Relaxed point defects in Ga2InAlO6 (Cm)

Each is one defect in a periodic cell, named by the atoms that it adds and removes. Nearby atoms may have rearranged, and its site needn't be the most stable one. Unless it was free, the lattice is the bulk crystal's, which may come from another functional.

Al in place of one O atom (Al9Ga16In8O47, charge -1), loosely relaxed in r2SCAN:
80
Lattice="7.5589 1.545 -5.7699 -6.2038 7.725 0.0092 4.8487 7.725 5.7514" pbc="T T T"
O 3.253 6.129 -5.114
Ga 6.609 1.58 -4.958
Ga 6.279 4.593 -4.58
O 1.151 7.664 -4.288
O 7.374 3.167 -4.225
Al 2.897 4.641 -4.033
Al 2.961 7.679 -3.999
Al 2.959 10.858 -3.945
O 4.797 4.611 -3.433
O 4.798 7.718 -3.42
O 4.084 1.491 -3.195
O 2.719 6.212 -2.675
O 2.606 3.367 -2.622
O 2.709 9.289 -2.642
O 2.729 12.393 -2.596
In 4.726 3.088 -1.898
In 4.751 6.159 -1.872
In 4.704 9.297 -1.871
In -1.65 7.666 -1.769
In 4.758 12.445 -1.846
O 0.527 4.749 -1.455
O 6.797 6.191 -1.45
O 0.464 7.802 -1.543
O 6.727 9.246 -1.478
O 0.548 10.876 -1.467
O 6.791 12.263 -1.45
Ga 7.804 10.733 -1.268
Ga 1.504 6.303 -1.245
Ga 7.793 7.745 -1.218
Ga 1.492 9.313 -1.23
Ga 1.582 12.384 -1.124
Ga 1.625 3.36 -1.014
O 4.22 7.719 -0.596
O 4.173 4.615 -0.541
O -1.985 6.084 -0.49
O -1.999 9.309 -0.512
O 4.202 10.855 -0.549
O 4.169 13.928 -0.481
O 1.773 6.206 0.563
O 1.758 9.297 0.586
O 8.161 10.813 0.576
O 1.879 3.166 0.749
O 8.029 7.638 0.673
O -4.372 7.71 0.71
O 1.814 12.33 0.701
Al 9.027 9.182 0.759
Ga 4.853 7.683 1.102
Ga 4.833 10.847 1.15
Ga 4.804 4.643 1.192
Ga -1.29 6.161 1.197
Ga -1.324 9.294 1.184
Ga 4.872 13.954 1.213
O -0.332 4.608 1.45
O 5.852 6.155 1.385
O -0.354 7.742 1.41
O 5.868 12.371 1.403
O 5.808 9.267 1.463
O -0.369 10.844 1.48
Al 1.527 7.741 1.657
Al 1.527 4.696 1.775
Al 1.519 10.78 1.754
Al 1.477 13.852 1.8
O 3.356 7.702 2.149
O 3.379 4.718 2.386
O -2.773 9.306 2.363
O 3.431 10.752 2.367
O 3.384 13.912 2.385
Al 7.07 9.266 2.736
O 1.224 6.156 2.93
O 1.355 9.271 3.005
O 1.328 12.299 3.113
O 1.066 15.2 3.272
In 3.482 9.08 3.909
In 3.347 12.289 3.889
In 3.147 6.357 4.018
O 5.852 9.438 4.119
O -0.95 13.672 4.297
Ga 0.177 12.275 4.599
Ga -0.226 15.328 4.749
O 3.005 10.686 5.2

Al in place of one O atom (Al9Ga16In8O47, charge -3), loosely relaxed in r2SCAN:
80
Lattice="7.5589 1.545 -5.7699 -6.2038 7.725 0.0092 4.8487 7.725 5.7514" pbc="T T T"
Ga 6.557 1.619 -5.056
O 3.068 6.172 -4.951
Ga 6.099 4.505 -4.817
O 7.379 3.183 -4.282
O 1.067 7.738 -4.166
Al 2.956 10.864 -3.972
Al 2.837 4.652 -3.937
Al 2.886 7.705 -3.944
O 4.767 4.611 -3.427
O 4.778 7.716 -3.429
O 4.121 1.523 -3.186
O 2.699 6.22 -2.565
O 2.719 9.29 -2.639
O 2.781 12.392 -2.619
O 2.572 3.374 -2.526
In 4.706 3.117 -1.871
In 4.778 6.181 -1.889
In 4.72 9.297 -1.881
In 4.877 12.448 -1.86
In -1.601 7.679 -1.824
O 6.825 6.219 -1.489
O 0.479 7.765 -1.48
O 6.721 9.235 -1.503
O 0.555 10.865 -1.522
O 0.468 4.709 -1.392
O 6.897 12.209 -1.415
Ga 1.486 9.298 -1.253
Ga 1.489 6.249 -1.171
Ga 7.829 7.776 -1.228
Ga 7.92 10.661 -1.219
Ga 1.581 12.388 -1.205
Ga 1.5 3.256 -0.984
O 4.225 7.731 -0.584
O 4.257 10.87 -0.577
O 4.257 4.663 -0.529
O -2.001 6.133 -0.529
O -1.943 9.293 -0.514
O 4.22 13.899 -0.505
O 1.784 9.285 0.542
O 1.785 6.175 0.621
O 8.096 7.681 0.643
O 1.799 12.35 0.605
O -4.389 7.69 0.718
Al 9.031 9.299 0.75
O 7.973 10.808 0.74
O 1.926 3.17 0.75
Ga 4.807 7.711 1.134
Ga 4.842 10.85 1.137
Ga 4.856 4.661 1.204
Ga -1.315 6.098 1.164
Ga -1.286 9.254 1.188
Ga 4.908 13.984 1.187
O -0.382 4.519 1.387
O 5.86 6.205 1.355
O -0.35 7.677 1.406
O -0.363 10.833 1.425
O 5.789 9.268 1.497
O 5.817 12.378 1.499
Al 1.539 7.744 1.695
Al 1.521 10.799 1.699
Al 1.523 4.666 1.813
Al 1.491 13.854 1.764
O 3.349 7.723 2.219
O -2.761 9.298 2.344
O 3.392 10.793 2.274
O 3.409 13.925 2.342
O 3.435 4.713 2.391
Al 7.115 9.263 2.714
O 1.281 9.272 2.88
O 1.298 6.129 2.98
O 1.322 12.321 2.965
O 1.142 15.165 3.186
In 3.325 12.304 3.809
In 3.356 6.365 4.059
In 3.296 9.225 4.069
O 6.018 9.278 4.16
O -0.73 13.51 4.322
Ga 0.466 12.117 4.713
Ga -0.088 15.185 4.718
O 2.228 11.158 5.194

Al in place of one O atom (Al9Ga16In8O47, charge +2, atomic moments summing to 0.7 μB), loosely relaxed in r2SCAN:
80
Lattice="7.5589 1.545 -5.7699 -6.2038 7.725 0.0092 4.8487 7.725 5.7514" pbc="T T T"
O 3.2 6.128 -5.06
Ga 0.901 9.253 -4.94
Ga 6.239 4.635 -4.543
O 7.305 3.199 -4.138
O 1.1 7.593 -4.105
Al 2.879 4.649 -3.94
Al 2.927 7.603 -3.89
Al 2.917 10.956 -3.899
O 4.618 1.551 -3.417
O 4.743 4.591 -3.408
O 4.749 7.72 -3.417
O 2.599 3.084 -2.663
O 2.713 6.115 -2.614
O 2.677 9.269 -2.629
O 2.702 12.427 -2.605
In 4.711 3.066 -1.861
In 4.754 6.154 -1.852
In -1.425 7.705 -1.928
In 4.665 9.292 -1.863
In 4.727 12.416 -1.85
O 0.528 4.648 -1.456
O 6.698 9.286 -1.475
O 6.782 6.174 -1.382
O 0.566 7.715 -1.396
O 0.544 10.818 -1.396
O 6.756 12.378 -1.391
Ga 7.679 7.748 -1.269
Ga 7.678 10.82 -1.263
Ga 1.53 9.274 -1.16
Ga 1.481 3.107 -1.113
Ga 1.545 6.169 -1.147
Ga 1.549 12.341 -1.121
O -2.093 6.217 -0.556
O 4.196 7.708 -0.566
O -2.088 9.208 -0.575
O 4.214 4.613 -0.534
O 4.169 10.862 -0.542
O 4.257 13.991 -0.503
O 8.223 7.977 0.536
Al 9.502 9.3 0.542
O 8.197 10.637 0.578
O 1.818 3.15 0.69
O 1.796 6.186 0.663
O -4.637 7.72 0.706
O 1.799 9.269 0.659
O 1.793 12.337 0.706
Ga -1.373 6.194 1.143
Ga 4.823 7.696 1.133
Ga -1.381 9.272 1.132
Ga 4.865 4.637 1.174
Ga 4.783 10.823 1.173
Ga 4.906 13.873 1.206
O 5.884 6.198 1.432
O -0.392 7.735 1.438
O 5.889 12.298 1.424
O -0.379 4.664 1.473
O 5.778 9.264 1.454
O -0.383 10.801 1.474
Al 1.473 7.733 1.701
Al 1.486 10.773 1.746
Al 1.507 4.684 1.755
Al 1.501 13.782 1.846
Al 7.491 9.27 1.987
O 3.378 7.726 2.301
O -2.819 9.296 2.343
O 3.385 13.875 2.326
O 3.421 4.689 2.37
O 3.37 10.802 2.384
O 1.286 15.399 3.028
O 1.29 6.2 3.057
O 1.285 9.276 3.059
O 1.282 12.366 3.153
In 3.316 6.248 3.882
In 3.326 9.21 3.878
In 3.319 12.334 3.942
O 5.413 9.227 4.35
O -0.83 13.948 4.404
Ga 0.278 15.433 4.583
Ga 0.154 12.385 4.657
O 2.9 10.731 5.256

Al in place of one O atom (Al9Ga16In8O47, charge +4, atomic moments summing to 0.5 μB), loosely relaxed in r2SCAN:
80
Lattice="7.5589 1.545 -5.7699 -6.2038 7.725 0.0092 4.8487 7.725 5.7514" pbc="T T T"
O 3.201 6.082 -5.142
Ga 6.272 4.563 -4.553
O 7.317 3.047 -4.355
O 1.114 7.717 -4.331
Al 2.978 7.639 -4.146
Al 2.972 10.889 -4.144
Al 2.861 4.659 -3.939
O 4.763 7.677 -3.451
O 5.084 1.531 -3.405
O 4.758 4.558 -3.414
Ga 0.795 9.254 -3.273
O 2.633 3.049 -2.702
O 2.672 6.117 -2.688
O 2.662 9.26 -2.71
O 2.665 12.417 -2.699
In 4.744 9.276 -2.019
In 4.674 6.186 -1.885
In 4.635 12.381 -1.876
In 4.727 3.111 -1.814
In -1.476 7.707 -1.825
O 0.678 7.919 -1.563
O 0.68 10.637 -1.558
O 0.549 4.714 -1.504
O 6.714 6.141 -1.414
O 6.679 9.224 -1.363
O 6.681 12.317 -1.407
Ga 1.474 3.159 -1.182
Ga 1.531 6.263 -1.182
Ga 7.66 7.673 -1.23
Ga 7.631 10.786 -1.186
Ga 1.521 12.3 -1.209
Ga 1.973 9.279 -0.904
O 3.939 7.816 -0.625
O -1.994 9.271 -0.559
O 3.935 10.737 -0.631
O 4.226 4.664 -0.531
O -1.997 6.182 -0.529
O 4.22 13.957 -0.501
O 1.84 3.143 0.602
O -4.297 7.716 0.65
O 8.189 7.935 0.615
Al 9.453 9.234 0.648
O 8.179 10.531 0.645
O 1.756 12.375 0.636
O 1.728 6.232 0.663
O 1.765 9.279 0.863
Ga 4.678 7.7 1.066
Ga -1.321 9.295 1.15
Ga 4.662 10.879 1.065
Ga 4.881 4.678 1.179
Ga -1.31 6.149 1.164
Ga 4.924 13.927 1.209
O 5.851 6.282 1.374
O 5.603 9.29 1.358
O 5.851 12.287 1.357
O -0.352 4.607 1.47
O -0.41 7.73 1.528
O -0.366 10.844 1.485
Al 1.515 4.647 1.711
Al 1.435 7.707 1.842
Al 1.468 10.88 1.793
Al 1.509 13.859 1.786
Al 7.239 9.276 1.974
O 3.4 4.673 2.329
O -2.799 9.317 2.316
O 3.393 13.934 2.341
O 3.362 7.703 2.393
O 3.33 10.862 2.356
O 7.492 7.778 3.043
O 1.314 6.22 3.146
O 1.278 12.378 3.101
O 1.314 9.198 3.236
In 3.388 9.286 3.831
In 3.373 6.161 3.875
In 3.33 12.349 3.932
O 5.433 9.275 4.234
O -0.802 13.909 4.307
Ga 0.121 12.323 4.58
Ga 0.169 15.445 4.62
O 2.901 10.724 5.247

Al in place of one O atom (Al9Ga16In8O47, charge -2, atomic moments summing to 0.6 μB), loosely relaxed in r2SCAN:
80
Lattice="7.5589 1.545 -5.7699 -6.2038 7.725 0.0092 4.8487 7.725 5.7514" pbc="T T T"
O 3.065 6.182 -4.944
Ga 6.095 4.554 -4.791
O 7.319 3.161 -4.367
O 1.033 7.767 -4.204
Al 2.912 10.854 -3.979
Al 2.833 4.659 -3.941
Al 2.854 7.718 -3.933
O 4.75 4.606 -3.424
O 4.765 7.718 -3.418
O 4.128 1.53 -3.181
O 2.564 3.369 -2.552
O 2.672 6.232 -2.563
O 2.699 9.298 -2.634
O 2.745 12.381 -2.631
In 4.701 3.118 -1.86
In 4.732 6.175 -1.882
In 4.723 9.292 -1.895
In 4.834 12.438 -1.869
In -1.573 7.674 -1.836
O 1.215 1.538 -1.563
O 6.779 6.178 -1.501
O 0.488 7.763 -1.461
O 6.745 9.235 -1.471
O 0.548 10.847 -1.527
O 0.479 4.717 -1.377
O 6.863 12.266 -1.425
Ga 7.763 7.711 -1.239
Ga 1.49 9.295 -1.223
Ga 7.839 10.731 -1.235
Ga 1.561 12.367 -1.205
Ga 1.493 6.253 -1.137
Ga 1.511 3.259 -0.985
O 4.223 7.742 -0.576
O 4.261 10.854 -0.586
O 4.231 4.653 -0.518
O -2.015 6.138 -0.533
O -1.946 9.28 -0.519
O 4.217 13.914 -0.525
O 8.119 7.688 0.599
O 1.769 9.279 0.585
Ga 11.376 9.319 0.552
O 1.795 12.351 0.602
O 1.778 6.183 0.662
O -4.395 7.692 0.733
O 8.012 10.801 0.672
O 1.901 3.169 0.758
Al 9.023 9.286 0.79
Ga 4.821 7.711 1.136
Ga 4.856 10.851 1.124
Ga 4.868 4.649 1.204
Ga -1.337 6.116 1.163
Ga -1.302 9.251 1.185
Ga 4.905 13.985 1.169
O -0.385 4.547 1.413
O 5.868 6.2 1.353
O -0.356 7.681 1.448
O -0.356 10.818 1.441
O 5.803 9.27 1.508
O 5.825 12.381 1.48
Al 1.538 7.743 1.733
Al 1.527 10.806 1.707
Al 1.518 4.67 1.822
Al 1.503 13.844 1.764
O 3.369 7.725 2.246
O 3.395 10.806 2.245
O -2.775 9.297 2.343
O 3.413 13.921 2.332
O 3.435 4.71 2.385
Al 7.119 9.255 2.735
O 1.324 9.244 2.969
O 1.342 12.304 2.973
O 1.334 6.148 3.055
O 1.168 15.162 3.164
In 3.343 12.305 3.812
In 3.444 6.321 4.005
In 3.409 9.289 3.996
O -0.674 13.518 4.305
Ga 0.492 12.127 4.726
Ga -0.018 15.173 4.723
O 2.255 11.151 5.219

In in place of one O atom (Al8Ga16In9O47, charge +1), loosely relaxed in r2SCAN:
80
Lattice="7.5589 1.545 -5.7699 -6.2038 7.725 0.0092 4.8487 7.725 5.7514" pbc="T T T"
O 3.117 6.216 -5.027
Ga 6.149 1.525 -4.604
Ga 6.187 4.589 -4.591
O 7.127 3.039 -4.221
O 0.929 7.736 -4.235
Al 2.828 4.693 -3.973
Al 2.792 7.734 -3.935
Al 2.788 10.819 -3.92
O 4.692 1.531 -3.398
O 4.744 4.682 -3.399
O 4.688 7.723 -3.314
O 2.641 3.233 -2.736
O 2.643 6.221 -2.606
O 2.619 9.208 -2.55
O 2.6 12.315 -2.543
In 4.653 3.132 -1.893
In 4.697 9.297 -1.864
In 4.691 6.178 -1.835
In 4.657 12.368 -1.825
In -1.672 7.8 -1.678
O 6.845 9.289 -1.562
O 0.558 4.488 -1.377
O 0.422 7.633 -1.404
O 0.464 10.818 -1.357
O 6.704 12.424 -1.407
O 6.711 6.184 -1.333
Ga 1.405 6.071 -1.233
Ga 1.332 9.228 -1.218
Ga 1.696 2.964 -1.067
Ga 7.769 7.679 -1.087
Ga 7.705 10.919 -1.112
Ga 1.48 12.349 -1.057
O -2.809 9.532 -0.718
O 10.32 9.253 -0.572
O 4.176 4.657 -0.507
O -2.09 6.131 -0.453
O 4.243 10.784 -0.497
O 4.112 13.936 -0.495
O 4.341 7.744 -0.292
O 1.946 6.199 0.572
O 1.857 9.097 0.601
O 8.053 10.908 0.653
O 1.841 12.324 0.743
O 1.674 3.092 0.796
O -4.48 7.717 0.784
Al 2.906 7.671 0.775
O 7.761 7.771 0.754
Ga -1.669 9.3 0.862
Ga 4.823 4.579 1.205
Ga 4.816 10.889 1.229
Ga 4.778 13.94 1.211
Ga -1.406 6.117 1.25
Ga 5.511 7.732 1.327
O -0.394 4.568 1.5
O 5.94 9.458 1.512
O -0.387 10.795 1.466
O 5.795 12.427 1.489
O 5.928 6.011 1.556
Al 7.759 9.461 1.771
Al 1.441 4.562 1.867
Al 1.432 10.88 1.872
Al 1.547 13.815 1.91
In 0.279 7.806 1.959
O 3.758 7.72 2.319
O 3.35 4.62 2.361
O -2.902 9.291 2.38
O 3.342 10.791 2.363
O 3.361 13.932 2.44
O 1.249 9.373 3.123
O 1.307 6.021 3.183
O 1.319 12.335 3.196
O 1.211 15.35 3.157
In 3.352 6.17 3.879
In 3.355 9.253 3.882
In 3.372 12.34 3.965
O 5.383 9.265 4.351
O -0.847 13.914 4.407
Ga 0.156 12.4 4.676
Ga 0.141 15.46 4.71
O 2.8 10.768 5.233

In in place of one O atom (Al8Ga16In9O47, charge +3), loosely relaxed in r2SCAN:
80
Lattice="7.5589 1.545 -5.7699 -6.2038 7.725 0.0092 4.8487 7.725 5.7514" pbc="T T T"
O 3.148 6.091 -5.154
Ga 6.25 4.57 -4.548
O 7.241 3.008 -4.316
O 1.042 7.756 -4.295
Al 2.925 7.641 -4.154
Al 2.925 10.865 -4.145
Al 2.852 4.6 -3.993
O 4.731 7.677 -3.469
O 4.746 4.574 -3.406
O 5.042 1.543 -3.283
Ga 0.763 9.257 -3.102
O 2.636 3.035 -2.687
O 2.641 6.121 -2.707
O 2.667 9.273 -2.709
O 2.628 12.399 -2.69
In 4.779 9.278 -2.055
In 4.633 6.188 -1.897
In 4.597 12.375 -1.865
In 4.689 3.113 -1.793
In -1.504 7.71 -1.803
O 0.532 4.698 -1.509
O 0.693 7.931 -1.513
O 0.678 10.619 -1.51
O 6.673 6.142 -1.433
O 6.69 9.228 -1.355
O 6.648 12.317 -1.442
Ga 1.459 3.135 -1.201
Ga 1.506 6.249 -1.193
Ga 7.656 7.662 -1.192
Ga 7.632 10.803 -1.155
Ga 1.473 12.302 -1.204
Ga 2.101 9.279 -0.861
O 3.935 7.853 -0.628
O 3.934 10.693 -0.616
O 4.19 4.679 -0.523
O -2 6.172 -0.524
O -2.02 9.273 -0.521
O 4.219 13.945 -0.502
In 10.012 9.27 0.371
O 1.779 3.129 0.606
O -4.347 7.708 0.638
O 8.071 7.845 0.649
O 1.74 12.386 0.633
O 1.69 6.224 0.654
O 8.073 10.66 0.672
O 1.723 9.287 0.872
Ga 4.703 7.724 1.069
Ga 4.692 10.849 1.084
Ga 4.845 4.687 1.189
Ga -1.324 6.147 1.167
Ga -1.325 9.306 1.165
Ga 4.9 13.922 1.217
O 5.819 6.273 1.382
O 5.656 9.285 1.388
O 5.823 12.294 1.364
O -0.376 4.605 1.478
O -0.389 10.864 1.482
O -0.437 7.729 1.553
Al 1.483 4.647 1.719
Al 1.504 13.923 1.741
Al 1.415 7.706 1.84
Al 7.392 9.263 1.845
Al 1.445 10.893 1.799
O 3.36 4.663 2.329
O 3.334 7.702 2.335
O -2.826 9.325 2.31
O 3.323 10.856 2.341
O 3.387 13.931 2.354
O 1.277 6.195 3.134
O 1.268 12.376 3.095
O 1.293 15.504 3.067
O 1.278 9.228 3.222
In 3.364 9.275 3.806
In 3.354 6.176 3.857
In 3.314 12.345 3.917
O 5.39 9.27 4.265
O -0.815 13.906 4.287
Ga 0.092 12.319 4.559
Ga 0.151 15.449 4.59
O 2.899 10.736 5.246

In in place of one O atom (Al8Ga16In9O47, charge +5), loosely relaxed in r2SCAN:
80
Lattice="7.5589 1.545 -5.7699 -6.2038 7.725 0.0092 4.8487 7.725 5.7514" pbc="T T T"
O 3.104 6.14 -5.191
Ga 6.123 4.571 -4.643
O 7.02 2.926 -4.392
O 0.87 7.88 -4.341
Al 2.903 7.678 -4.18
Al 2.957 10.822 -4.13
Al 2.84 4.649 -3.978
O 4.717 7.718 -3.478
O 4.713 4.628 -3.396
O 5.019 1.574 -3.112
Ga 0.766 9.321 -2.924
O 2.604 6.201 -2.783
O 2.662 9.339 -2.717
O 2.656 12.341 -2.747
O 2.605 3.069 -2.605
In 4.833 9.297 -2.059
In 4.639 6.242 -1.926
In 4.682 12.349 -1.884
In 4.637 3.167 -1.724
In -1.52 7.723 -1.723
O 0.482 4.67 -1.596
O 6.876 12.163 -1.559
O 6.701 6.241 -1.49
O 0.745 7.962 -1.434
O 6.768 9.253 -1.393
O 0.722 10.659 -1.422
Ga 1.467 6.214 -1.297
O 9.514 9.653 -1.261
Ga 1.475 12.391 -1.301
Ga 1.396 3.116 -1.192
Ga 7.78 7.714 -1.229
Ga 7.788 10.698 -0.928
Ga 2.188 9.306 -0.754
O 3.902 7.928 -0.633
O 3.94 10.705 -0.611
O 4.282 13.996 -0.585
O 4.196 4.774 -0.539
O -2.036 6.18 -0.497
O -1.988 9.298 -0.456
O 1.731 6.081 0.521
O 1.809 12.544 0.529
O 1.741 3.051 0.589
O -4.395 7.71 0.621
O 8.18 7.914 0.644
In 10.176 9.24 0.627
O 8.09 10.718 0.856
Ga 4.758 7.761 1.016
O 1.677 9.297 1.036
Ga 4.877 4.73 1.15
Ga 4.73 10.886 1.067
Ga -1.331 6.126 1.184
Ga -1.234 9.317 1.195
Ga 4.861 13.938 1.183
O 5.824 12.343 1.301
O -0.413 4.545 1.379
O 5.849 6.321 1.354
O 5.669 9.322 1.426
O -0.328 10.921 1.42
O -0.368 7.695 1.55
Al 1.459 7.48 1.61
Al 1.472 11.132 1.593
Al 1.453 4.54 1.671
Al 1.54 14.038 1.714
Al 7.421 9.318 1.922
O 3.311 7.697 2.231
O 3.398 4.571 2.268
O -2.766 9.314 2.305
O 3.269 10.924 2.258
O 3.397 13.979 2.361
O 1.283 6.055 2.968
O 1.26 12.44 3.021
O 7.491 7.801 3.063
In 3.432 9.346 3.615
In 3.337 6.136 3.67
In 3.263 12.39 3.913
O 5.336 9.231 4.286
O -0.877 13.891 4.272
Ga 0.099 12.3 4.513
Ga 0.127 15.422 4.567
O 2.778 10.707 5.121

In in place of one O atom (Al8Ga16In9O47, charge -1), loosely relaxed in r2SCAN:
80
Lattice="7.5589 1.545 -5.7699 -6.2038 7.725 0.0092 4.8487 7.725 5.7514" pbc="T T T"
O 3.105 6.203 -5.019
Ga 6.154 1.518 -4.594
Ga 6.16 4.562 -4.569
O 7.141 3.03 -4.223
O 0.932 7.723 -4.225
Al 2.829 4.681 -3.956
Al 2.786 7.718 -3.927
Al 2.807 10.8 -3.923
O 4.688 1.529 -3.409
O 4.723 4.66 -3.369
O 4.628 7.69 -3.298
O 2.634 3.203 -2.72
O 2.614 6.196 -2.607
O 2.611 9.233 -2.562
O 2.623 12.313 -2.56
In 4.637 3.088 -1.852
In 4.691 9.276 -1.853
In 4.668 6.165 -1.797
In 4.7 12.366 -1.849
In -1.681 7.784 -1.707
O 6.843 9.31 -1.565
O 0.558 4.491 -1.352
O 6.708 6.178 -1.352
O 0.422 7.656 -1.396
O 0.468 10.851 -1.371
O 6.734 12.436 -1.391
Ga 1.4 6.086 -1.21
Ga 1.335 9.257 -1.214
Ga 1.685 2.962 -1.058
Ga 7.75 7.692 -1.112
Ga 7.742 10.925 -1.118
Ga 1.505 12.361 -1.071
O -2.822 9.423 -0.689
O 10.307 9.25 -0.553
O 4.105 4.634 -0.497
O -2.191 6.128 -0.478
O 4.245 10.8 -0.517
O 4.134 13.908 -0.502
O 4.33 7.746 -0.252
O 1.931 6.262 0.595
O 1.921 9.194 0.591
O 7.823 7.764 0.716
O 8.052 10.905 0.663
O 1.874 12.33 0.726
O 1.699 3.084 0.798
O -4.494 7.7 0.796
Al 2.901 7.727 0.794
Ga -1.582 9.327 0.899
Ga 4.806 4.608 1.196
Ga -1.461 6.069 1.243
Ga 4.813 10.892 1.212
Ga 4.784 13.928 1.206
Ga 5.505 7.74 1.448
O -0.397 4.518 1.501
O 5.949 6.013 1.488
O 5.956 9.47 1.455
O -0.368 10.872 1.48
O 5.802 12.418 1.503
Al 7.764 9.434 1.754
Al 1.455 10.87 1.845
Al 1.424 4.535 1.892
In 0.235 7.776 1.927
Al 1.558 13.822 1.859
O 3.762 7.723 2.338
O 3.347 4.632 2.36
O -2.887 9.281 2.376
O 3.361 10.797 2.367
O 3.356 13.944 2.425
O 1.269 9.385 3.113
O 1.142 15.392 3.062
O 1.304 6.003 3.172
O 1.328 12.348 3.161
In 3.346 6.168 3.902
In 3.342 9.259 3.906
In 3.369 12.344 3.967
O 5.377 9.264 4.349
O -0.822 13.934 4.394
Ga 0.195 12.421 4.671
Ga 0.193 15.484 4.713
O 2.771 10.777 5.249

In in place of one O atom (Al8Ga16In9O47, charge -3), loosely relaxed in r2SCAN:
80
Lattice="7.5589 1.545 -5.7699 -6.2038 7.725 0.0092 4.8487 7.725 5.7514" pbc="T T T"
O 2.969 6.167 -4.963
O 2.936 9.23 -4.936
Ga 6.152 1.563 -4.589
Ga 6.142 4.721 -4.51
O 7.075 3.122 -4.23
O 0.864 7.742 -4.053
Al 2.785 4.624 -3.912
Al 2.728 7.691 -3.896
Al 2.754 10.805 -3.91
O 4.659 1.502 -3.486
O 4.688 4.626 -3.337
O 4.554 7.676 -3.277
O 2.612 3.098 -2.721
O 2.543 6.052 -2.571
O 2.607 9.437 -2.564
O 2.626 12.388 -2.573
O 8.874 7.465 -2.523
In 4.616 2.892 -1.87
In 4.74 12.376 -1.877
In 4.644 9.237 -1.811
In 4.529 6.102 -1.723
O 6.834 9.334 -1.642
O 6.609 6.226 -1.452
In -0.934 7.694 -1.525
O 0.52 4.321 -1.407
O 0.451 10.971 -1.433
O 6.777 12.518 -1.401
Ga 1.647 2.854 -1.06
Ga 1.311 5.947 -1.116
Ga 7.668 7.699 -1.147
Ga 1.5 9.539 -1.069
Ga 7.714 10.985 -1.105
Ga 1.464 12.475 -1.13
Ga -4.389 7.689 -1.03
O 1.586 7.754 -0.814
O -3 9.291 -0.677
O -2.93 6.095 -0.634
O 10.381 9.283 -0.562
O 4.345 10.843 -0.55
O 4.169 4.437 -0.512
O 4.245 13.931 -0.513
O 4.267 7.709 -0.276
O 2.068 5.887 0.64
O 7.945 7.742 0.616
O 1.857 12.381 0.648
Al 2.681 7.712 0.65
O 2.197 9.589 0.671
O 8.005 10.865 0.665
O 1.609 3.063 0.804
Ga -1.727 9.08 0.823
Ga -1.773 6.304 0.958
Ga 4.788 10.847 1.221
Ga -1.345 12.196 1.199
Ga 4.792 13.912 1.214
O 5.904 5.984 1.337
O 5.91 9.397 1.314
O -0.383 10.64 1.399
O -0.497 4.769 1.456
O 5.772 12.376 1.504
Ga 5.402 7.693 1.708
Al 7.726 9.314 1.737
Al 1.433 4.595 1.816
Al 1.523 10.882 1.836
Al 1.534 13.868 1.776
In 0.412 7.765 2.053
O 3.619 7.733 2.302
O 3.305 13.949 2.321
O 3.442 4.602 2.394
O -2.878 9.269 2.36
O 3.433 10.912 2.464
O 7.15 7.698 2.832
O 1.284 12.341 3.041
O 1.355 9.54 3.267
In 3.381 6.197 3.886
In 3.386 9.352 3.967
In 3.328 12.522 3.978
O 5.406 9.123 4.311
O -0.788 13.971 4.345
Ga 0.301 12.513 4.692
O 2.791 10.912 5.289

In in place of one O atom (Al8Ga16In9O47, charge +4, atomic moments summing to 0.8 μB), loosely relaxed in r2SCAN:
80
Lattice="7.5589 1.545 -5.7699 -6.2038 7.725 0.0092 4.8487 7.725 5.7514" pbc="T T T"
O 3.128 6.104 -5.16
Ga 6.218 4.582 -4.561
O 7.14 2.955 -4.346
O 0.961 7.81 -4.316
Al 2.902 7.654 -4.16
Al 2.91 10.84 -4.153
Al 2.851 4.622 -3.983
O 4.714 7.682 -3.478
O 4.731 4.59 -3.4
O 5.018 1.548 -3.216
Ga 0.752 9.263 -3.004
O 2.627 3.048 -2.692
O 2.615 6.155 -2.72
O 2.656 9.286 -2.714
O 2.613 12.376 -2.715
In 4.791 9.278 -2.079
In 4.624 6.209 -1.907
In 4.59 12.354 -1.872
In 4.671 3.127 -1.768
In -1.51 7.708 -1.77
O 0.526 4.697 -1.512
O 0.7 7.938 -1.477
O 0.678 10.625 -1.483
O 6.658 12.287 -1.458
O 6.668 6.166 -1.436
O 6.666 9.213 -1.309
Ga 1.444 3.126 -1.216
Ga 1.5 6.247 -1.18
Ga 7.672 7.671 -1.178
Ga 1.459 12.32 -1.229
Ga 7.634 10.774 -1.129
Ga 2.166 9.268 -0.817
O 3.911 7.878 -0.625
O 3.926 10.681 -0.619
O 4.172 4.709 -0.526
O -2.017 6.163 -0.513
O -2.031 9.278 -0.504
O 4.235 13.964 -0.525
In 10.111 9.304 0.483
O 1.739 3.097 0.592
O -4.376 7.703 0.629
O 8.158 7.884 0.644
O 1.76 12.431 0.604
O 1.677 6.213 0.669
O 8.144 10.644 0.677
O 1.721 9.298 0.912
Ga 4.731 7.735 1.049
Ga 4.717 10.853 1.065
Ga 4.863 4.695 1.17
Ga -1.33 6.149 1.175
Ga -1.318 9.313 1.173
Ga 4.885 13.92 1.212
O 5.831 12.303 1.344
O 5.839 6.282 1.37
O 5.679 9.293 1.395
O -0.389 4.599 1.475
O -0.37 10.873 1.471
O -0.447 7.728 1.58
Al 1.472 4.613 1.691
Al 1.463 10.965 1.723
Al 1.525 13.941 1.75
Al 1.403 7.694 1.868
Al 7.428 9.272 1.85
O 3.361 4.616 2.29
O 3.365 7.685 2.33
O -2.833 9.323 2.299
O 3.323 10.892 2.304
O 3.39 13.933 2.365
O 1.269 12.372 3.083
O 1.293 15.498 3.059
O 1.3 6.188 3.157
O 1.323 9.068 3.309
In 3.393 9.312 3.714
In 3.379 6.123 3.774
In 3.307 12.35 3.925
O 5.376 9.253 4.266
O -0.823 13.893 4.287
Ga 0.091 12.299 4.55
Ga 0.148 15.437 4.576
O 2.893 10.696 5.222
